Relaxed surfaces of SiZn2Te4 (I-4)

Miller indices refer to the conventional cell with roughly a = 5.9 Å, c = 11.8 Å. A slab's termination, or an adsorbate's site, needn't be the most stable one. Unless it was free, the lattice is the bulk crystal's, which may come from another functional.

A (001) slab (6 Si, 24 Te and 12 Zn atoms), relaxed in r2SCAN with the first 24 atoms held:
42
Lattice="5.9027 0 0 0 11.8054 0 0 0 32.1747" pbc="T T F"
Te 4.263 1.438 11.676
Te 1.639 4.465 11.676
Te 4.263 7.34 11.676
Te 1.639 10.368 11.676
Zn 0 2.951 13.102
Zn 0 8.854 13.102
Te 1.514 1.312 14.527
Te 4.389 4.591 14.527
Te 1.514 7.215 14.527
Te 4.389 10.493 14.527
Si 0 0 16.087
Zn 2.951 2.951 16.087
Si 0 5.903 16.087
Zn 2.951 8.854 16.087
Te 4.591 1.514 17.647
Te 1.312 4.389 17.647
Te 4.591 7.416 17.647
Te 1.312 10.292 17.647
Zn 2.951 0 19.073
Zn 2.951 5.903 19.073
Te 1.438 1.639 20.499
Te 4.465 4.263 20.499
Te 1.438 7.542 20.499
Te 4.465 10.166 20.499
Zn 2.95 -0.001 8.394
Te 1.306 1.81 8.546
Te 4.38 4.349 8.498
Te 1.523 7.457 8.497
Te 4.595 9.995 8.546
Zn 0 5.903 10.037
Si 3.031 3.068 10.105
Si 2.871 8.737 10.105
Zn 5.902 -0.001 10.161
Si 2.951 8.854 22.025
Zn 5.784 0.192 22.053
Si 2.951 2.952 22.136
Zn 0.118 5.711 22.053
Te 4.112 7.173 23.615
Te 1.791 10.536 23.615
Te 4.31 1.546 23.694
Te 1.593 4.358 23.694
Zn 0 8.855 23.731

A (110) slab (8 Si, 32 Te and 16 Zn atoms), relaxed in r2SCAN:
56
Lattice="8.3477 0 0 0 11.9431 0 0 0 30.9553" pbc="T T F"
Te 7.146 1.66 6.556
Te 4.017 6.54 7.481
Si 0.761 1.286 7.995
Zn 6.385 11.869 8.292
Te 0.36 10.9 8.988
Te 4.24 4.323 9.127
Te 4.219 10.674 9.067
Zn 1.954 3.046 9.235
Zn 5.029 8.093 9.2
Te 8.087 4.447 9.252
Te 6.232 1.571 11.11
Te 1.938 7.479 11.083
Si 8.254 5.909 11.23
Si 4.231 11.941 11.322
Zn 0.147 0.068 11.406
Zn 4.046 5.796 11.352
Te 6.217 7.471 11.434
Te 2.301 1.628 11.526
Te 0.137 4.451 13.307
Zn 2.079 8.878 13.313
Te 4.307 10.333 13.272
Zn 6.291 3.019 13.366
Te 8.221 10.365 13.442
Te 4.011 4.337 13.566
Te 1.971 1.551 15.356
Te 6.195 7.495 15.398
Zn 4.141 11.916 15.437
Si 8.333 11.916 15.449
Zn 0.033 5.945 15.518
Si 4.188 5.945 15.506
Te 6.327 1.524 15.558
Te 2.203 7.522 15.599
Te 0.163 10.309 17.39
Te 4.3 4.394 17.513
Zn 2.095 2.907 17.642
Zn 6.231 8.991 17.589
Te 4.037 10.423 17.648
Te 8.214 4.362 17.683
Te 1.873 7.599 19.43
Te 6.304 1.499 19.521
Zn 4.027 6.04 19.549
Si 8.291 5.969 19.633
Zn 0.128 11.768 19.604
Si 4.267 11.881 19.725
Te 6.29 7.542 19.845
Te 2.236 1.507 19.873
Zn 2.22 9.017 21.72
Te 4.435 10.419 21.704
Zn 7.493 2.122 21.755
Te 8.281 10.294 21.828
Te 8.302 4.703 21.888
Te 3.814 4.928 21.967
Zn 6.137 5.898 22.663
Si 3.413 7.258 22.96
Te 0.157 0.568 23.475
Te 5.376 7.632 24.399

A (001) slab (6 Si, 24 Te and 12 Zn atoms), relaxed in r2SCAN with the first 20 atoms held:
42
Lattice="5.9027 0 0 0 11.8054 0 0 0 30.749" pbc="T T F"
Te 1.438 1.639 11.676
Te 4.465 4.263 11.676
Te 1.438 7.542 11.676
Te 4.465 10.166 11.676
Zn 2.951 0 13.102
Zn 2.951 5.903 13.102
Te 4.591 1.514 14.527
Te 1.312 4.389 14.527
Te 4.591 7.416 14.527
Te 1.312 10.292 14.527
Si 0 0 16.087
Zn 2.951 2.951 16.087
Si 0 5.903 16.087
Zn 2.951 8.854 16.087
Te 1.514 1.312 17.647
Te 4.389 4.591 17.647
Te 1.514 7.215 17.647
Te 4.389 10.493 17.647
Zn 0 2.951 19.073
Zn 0 8.854 19.073
Te 0.698 5.64 7.296
Zn 0.451 8.113 8.109
Te 4.716 1.9 8.53
Te 1.51 10.426 8.535
Te 3.927 7.435 8.575
Zn 0.931 3.654 8.877
Zn 5.675 6.044 10.02
Zn 5.796 0.095 10.126
Si 2.904 2.984 10.051
Si 2.843 9.008 10.166
Te 4.167 7.27 20.346
Te 1.731 10.442 20.344
Te 4.318 1.493 20.619
Te 1.584 4.412 20.618
Si 2.946 8.856 21.891
Zn 0.251 0.162 22.018
Zn 5.651 5.745 22.017
Si 2.951 2.953 22.256
Te 1.056 7.86 23.447
Te 4.835 9.854 23.448
Te 1.809 1.301 23.754
Te 4.092 4.608 23.753

A (103) slab (4 Si, 16 Te and 8 Zn atoms), relaxed in r2SCAN with the first 12 atoms held:
28
Lattice="5.9027 0 0 -2.9513 10.6796 0 0 0 26.6357" pbc="T T F"
Zn 2.951 4.231 10.807
Te 1.312 6.296 11.297
Zn 2.951 8.348 11.632
Te 1.438 10.504 11.898
Si 0 1.784 12.458
Te 4.591 3.912 12.905
Te -1.438 7.786 13.731
Zn 0 10.017 14.108
Te 1.312 1.402 14.597
Zn 2.951 3.454 14.933
Te 1.438 5.61 15.198
Si 2.951 7.57 15.758
Te 1.301 6.982 7.067
Te 4.408 0.639 7.381
Zn 2.467 9.104 8.015
Te 4.342 4.696 8.608
Zn -0.364 2.372 8.733
Si -0.006 6.659 9.109
Te -1.305 8.811 9.631
Te 1.55 1.972 10.471
Te 1.715 9.761 16.209
Te 4.469 2.86 17.059
Zn 0.012 5.192 17.398
Zn -0.28 9.375 17.746
Te -1.679 7.194 17.966
Si 2.54 2.764 18.599
Te 1.623 0.595 19.16
Te 1.415 4.635 19.613

A (101) slab (3 Si, 12 Te and 6 Zn atoms), relaxed in r2SCAN with the first 9 atoms held:
21
Lattice="5.9027 0 0 -2.9513 6.6611 0 0 0 29.5373" pbc="T T F"
Te -1.639 4.774 11.824
Zn 0 2.738 12.422
Te 4.465 0.613 13.2
Te 1.639 3.5 14.402
Si 2.951 1.43 15.068
Te -1.514 6.112 15.552
Zn 0 4.107 16.39
Te 4.263 2.158 17.116
Zn 0 0.123 17.713
Te 3.945 3.23 7.561
Zn 0.165 3.935 8.662
Te 1.608 6.051 8.999
Si 3.002 4.027 9.75
Te 1.397 2.065 10.259
Zn 0.092 6.646 11.106
Te 1.518 4.659 18.451
Te 1.665 0.87 19.614
Si -0.036 5.406 20.375
Te -1.572 3.563 21.012
Zn -0.394 1.296 21.129
Te 1.289 6.105 22.35
